Relaxed point defects in Tb6PtBr10 (P-1)

Each is one defect in a periodic cell, named by the atoms that it adds and removes. Nearby atoms may have rearranged, and its site needn't be the most stable one. Unless it was free, the lattice is the bulk crystal's, which may come from another functional.

Br in place of one Pt atom (Br31Pt2Tb18, charge -4, atomic moments summing to 0.7 μB), relaxed in r2SCAN+rVV10:
51
Lattice="-3.6473 5.365 8.3423 -6.0991 3.4021 -8.3534 -11.9479 -8.6684 0.0631" pbc="T T T"
Br -9.668 1.131 -7.449
Br -13.197 -0.359 -6.845
Tb -7.32 2.258 -6.305
Br -16.891 -2.398 -6.103
Br -13.448 -4.166 -5.14
Br -8.582 4.562 -5.145
Br -4.967 2.643 -4.674
Br -12.113 2.622 -4.411
Br -8.293 0.844 -3.894
Br -11.998 -1.138 -2.966
Br -8.257 -3.029 -2.358
Br -15.883 -2.918 -2.315
Tb -13.504 1.244 -2.097
Tb -5.933 1.173 -2.089
Tb -9.289 -0.563 -1.54
Br -7.342 3.883 -1.543
Br -12.002 -4.925 -1.358
Tb -2.546 -0.471 -1.292
Tb -16.974 -0.439 -1.237
Br -3.538 2.342 -0.998
Tb -13.601 -2.334 -0.82
Tb -5.92 -2.131 -0.815
Tb -8.487 6.513 -0.842
Br -10.881 1.879 -0.711
Pt -7.243 0.088 0.02
Pt -14.533 0.02 0.058
Br -10.852 -1.81 0.724
Tb -13.192 -6.455 0.852
Tb -15.685 2.331 0.875
Tb -8.09 2.448 0.876
Br -18.113 -2.209 1
Tb -4.736 0.522 1.215
Tb -19.285 0.545 1.278
Br -9.711 5.024 1.352
Tb -12.39 0.634 1.539
Br -14.336 -3.801 1.577
Tb -8.212 -1.159 2.147
Tb -15.692 -1.161 2.189
Br -5.786 3.043 2.316
Br -13.381 3.106 2.419
Br -9.751 1.214 2.99
Br -13.338 -0.752 3.925
Br -9.652 -2.526 4.512
Br -16.7 -2.562 4.696
Br -8.284 4.196 5.035
Br -13.11 -4.474 5.155
Br -4.806 2.497 6.116
Tb -14.328 -2.15 6.326
Br -8.478 0.463 6.914
Br -11.985 -1.051 7.534
Br -3.685 5.34 8.268
